Relaxed structures: Im-3m Na(110) on P-3m1 Zr5Te6(11-20)

11 cells of Na(110) on 1 of Zr5Te6(11-20), with [1-13] along [0001]; the film is strained by +3.9% and +2.7% in the plane and −2.2% along its normal. The learned potential PET-MAD placed the film on the substrate, for up to three pairs of terminations. DFT then relaxed up to 6 Å on each side of the interface, with the rest of the substrate held and the rest of the film rigid, and the same atoms of each slab alone.

The interface (Na44Te36Zr30), relaxed in r2SCAN+rVV10:
110
Lattice="7.1242 0 0 0 20.387 0 0 0 34.56" pbc="T T F"
Te 1.967 1.204 6.883
Te 5.411 5.541 6.889
Te 1.741 7.999 6.9
Te 5.387 12.408 6.884
Te 1.709 14.857 6.898
Te 5.154 19.192 6.877
Zr 3.565 10.209 7.374
Zr 0.001 3.244 7.451
Zr 0.004 17.163 7.451
Zr 3.53 3.494 7.841
Zr 3.585 16.904 7.841
Zr 7.122 10.206 7.852
Zr 0 0.005 8.752
Zr 3.532 6.558 8.978
Zr 3.593 13.835 8.985
Zr 7.109 7.098 9.198
Zr 0.014 13.296 9.196
Zr 3.567 0.013 9.367
Te 5.465 2.229 9.396
Te 1.462 4.581 9.399
Te 5.059 9.054 9.356
Te 2.066 11.342 9.366
Te 5.663 15.82 9.388
Te 1.667 18.174 9.403
Te 1.517 1.192 11.117
Te 5.375 5.644 11.105
Te 2.006 7.986 11.085
Te 5.12 12.403 11.085
Te 1.744 14.746 11.108
Te 5.603 19.197 11.113
Zr 3.473 3.395 11.157
Zr 0.002 10.197 11.161
Zr 3.652 16.981 11.157
Zr 3.573 0.023 12.695
Zr 7.119 7.147 12.839
Zr 0.002 13.195 12.873
Te 5.084 9.122 12.996
Te 2.08 11.256 13.044
Te 5.386 2.297 13.093
Te 1.567 4.536 13.102
Te 5.613 15.87 13.078
Te 1.768 18.124 13.09
Zr 3.558 13.867 13.335
Zr 3.569 6.634 13.425
Zr 0.007 0.009 13.529
Zr 0.022 10.178 14.67
Zr 3.525 16.642 14.921
Zr 3.627 3.736 14.959
Te 1.332 14.755 15.041
Te 2.194 1.103 15.133
Te 5.779 5.64 15.053
Te 5.407 12.395 15.116
Te 4.947 19.296 15.124
Zr 0.081 2.994 15.226
Te 1.566 7.847 15.183
Zr 7.073 17.422 15.205
Zr 3.564 9.929 15.331
Zr 0.009 0.004 16.542
Zr 3.471 13.77 16.528
Zr 3.676 6.727 16.552
Te 5.581 8.913 17.119
Te 1.701 11.446 17.053
Te 5.34 2.271 17.249
Te 1.928 4.444 17.191
Te 5.235 15.951 17.167
Te 1.803 18.118 17.244
Na 3.571 0.002 18.13
Na 6.788 6.071 18.15
Na 0.448 14.444 18.188
Na 5.813 11.55 18.558
Na 1.428 8.94 18.716
Na 0.615 2.461 19.233
Na 6.556 17.949 19.246
Na 4.002 4.034 19.394
Na 3.199 16.404 19.397
Na 2.626 12.464 19.824
Na 4.584 7.969 19.868
Na 5.53 0.855 21.563
Na 1.708 19.48 21.584
Na 4.627 14.166 21.805
Na 2.657 6.213 21.865
Na 6.244 4.765 21.974
Na 0.121 11.904 22.007
Na 1.012 15.567 21.977
Na 7.09 8.387 22.065
Na 2.369 2.556 22.217
Na 3.601 10.22 22.198
Na 4.877 17.787 22.238
Na 0.395 1.805 24.884
Na 4.281 3.659 24.884
Na 1.042 5.512 24.884
Na 4.928 7.365 24.884
Na 1.69 9.219 24.884
Na 5.576 11.072 24.884
Na 2.338 12.925 24.884
Na 6.224 14.779 24.884
Na 2.985 16.632 24.884
Na 6.871 18.485 24.884
Na 3.633 20.339 24.884
Na 5.576 0.883 27.773
Na 2.338 2.736 27.773
Na 6.224 4.589 27.773
Na 2.986 6.443 27.773
Na 6.872 8.296 27.773
Na 3.633 10.149 27.773
Na 0.395 12.003 27.773
Na 4.281 13.856 27.773
Na 1.043 15.71 27.773
Na 4.929 17.563 27.773
Na 1.69 19.416 27.773

The strained slab of Im-3m Na(110) alone (Na44), relaxed in r2SCAN+rVV10:
44
Lattice="7.1242 0 0 0 20.387 0 0 0 22.4" pbc="T T F"
Na 0.405 1.815 6.893
Na 4.289 3.665 6.891
Na 1.058 5.519 6.894
Na 4.937 7.361 6.892
Na 1.701 9.215 6.895
Na 5.594 11.077 6.887
Na 2.345 12.928 6.901
Na 6.233 14.789 6.887
Na 2.996 16.629 6.898
Na 6.876 18.49 6.887
Na 3.642 20.336 6.885
Na 5.587 0.857 9.726
Na 2.353 2.713 9.732
Na 6.242 4.566 9.729
Na 3.005 6.42 9.732
Na 6.883 8.273 9.732
Na 3.648 10.136 9.728
Na 0.403 11.983 9.739
Na 4.299 13.832 9.726
Na 1.06 15.682 9.731
Na 4.939 17.538 9.725
Na 1.703 19.391 9.729
Na 0.403 1.793 12.626
Na 4.289 3.646 12.626
Na 1.051 5.5 12.626
Na 4.937 7.353 12.626
Na 1.698 9.206 12.626
Na 5.584 11.06 12.626
Na 2.346 12.913 12.626
Na 6.232 14.766 12.626
Na 2.994 16.62 12.626
Na 6.88 18.473 12.626
Na 3.641 20.326 12.626
Na 5.585 0.87 15.515
Na 2.346 2.724 15.515
Na 6.232 4.577 15.515
Na 2.994 6.43 15.515
Na 6.88 8.284 15.515
Na 3.642 10.137 15.515
Na 0.403 11.99 15.515
Na 4.289 13.844 15.515
Na 1.051 15.697 15.515
Na 4.937 17.55 15.515
Na 1.699 19.404 15.515

The interface (Na44Te36Zr30), relaxed in r2SCAN+rVV10:
110
Lattice="7.1242 0 0 0 20.387 0 0 0 34.56" pbc="T T F"
Te 5.426 2.258 6.649
Te 1.712 18.128 6.647
Te 1.964 4.543 6.688
Te 5.432 8.988 6.709
Te 1.707 11.396 6.713
Te 5.173 15.84 6.684
Zr 0.003 -0.001 7.335
Zr 3.698 6.737 7.34
Zr 3.43 13.659 7.34
Zr 3.565 10.174 8.513
Zr 0.11 3.09 8.64
Zr 7.026 17.297 8.632
Te 2.178 1.101 8.73
Te 4.955 19.29 8.736
Te 5.821 5.689 8.77
Te 1.655 7.901 8.757
Te 5.463 12.483 8.758
Te 1.305 14.701 8.773
Zr 3.664 3.715 8.863
Zr 3.466 16.67 8.854
Zr 0.002 10.194 9.009
Zr 0.006 0.006 10.38
Zr 3.641 6.59 10.518
Zr 3.49 13.809 10.525
Te 5.396 2.311 10.808
Te 1.617 4.529 10.822
Te 5.141 9.144 10.825
Te 1.987 11.25 10.822
Te 5.512 15.87 10.819
Te 1.742 18.086 10.801
Zr 0.008 7.133 11.027
Zr 7.115 13.256 11.027
Zr 3.568 0.012 11.148
Te 5.393 5.628 12.744
Zr 0.005 10.207 12.743
Te 1.526 1.199 12.771
Zr 3.51 3.387 12.823
Te 2.054 8.026 12.758
Te 5.065 12.376 12.763
Te 1.752 14.767 12.752
Zr 3.613 17.03 12.815
Te 5.608 19.204 12.779
Zr 3.558 0.009 14.476
Te 5.489 2.216 14.519
Te 1.493 4.508 14.596
Zr 0.01 7.119 14.567
Te 5.104 9.067 14.584
Te 2.037 11.315 14.617
Zr 0.003 13.273 14.553
Te 5.594 15.874 14.569
Te 1.667 18.164 14.579
Zr 3.561 6.481 14.823
Zr 3.549 13.886 14.869
Zr 0.022 0.005 15.104
Zr 3.627 3.48 16.179
Zr 0.007 10.184 16.228
Zr 3.539 16.92 16.271
Zr 7.092 3.173 16.595
Zr 7.078 17.189 16.585
Zr 3.594 10.157 16.66
Te 5.381 12.466 16.839
Te 2.018 1.162 16.913
Te 5.483 5.611 16.854
Te 1.757 7.881 16.874
Te 1.611 14.788 16.866
Te 5.128 19.314 16.902
Na 5.946 7.91 18.807
Na 1.726 12.441 18.841
Na 5.169 14.845 18.806
Na 4.469 1.411 18.893
Na 2.614 5.46 18.869
Na 0.632 19.837 19.063
Na 5.524 11.067 19.593
Na 1.399 16.363 19.606
Na 4.506 18.074 19.607
Na 6.306 4.276 19.653
Na 2.111 9.209 19.672
Na 1.816 2.67 21.578
Na 0.998 6.473 22.141
Na 6.964 13.868 22.099
Na 5.733 0.945 22.159
Na 4.408 8.248 22.158
Na 3.538 12.076 22.198
Na 2.518 19.471 22.219
Na 3.3 15.67 22.291
Na 6.493 17.67 22.291
Na 4.688 4.682 22.385
Na 0.374 10.22 22.387
Na 0.475 0.02 25.107
Na 3.713 1.874 25.107
Na 6.951 3.727 25.107
Na 3.065 5.58 25.107
Na 6.304 7.434 25.107
Na 2.418 9.287 25.107
Na 5.656 11.141 25.107
Na 1.77 12.994 25.107
Na 5.008 14.847 25.107
Na 1.122 16.701 25.107
Na 4.361 18.554 25.107
Na 5.656 0.943 27.996
Na 1.77 2.796 27.996
Na 5.009 4.65 27.996
Na 1.123 6.503 27.996
Na 4.361 8.357 27.996
Na 0.475 10.21 27.996
Na 3.713 12.063 27.996
Na 6.952 13.917 27.996
Na 3.066 15.77 27.996
Na 6.304 17.623 27.996
Na 2.418 19.477 27.996
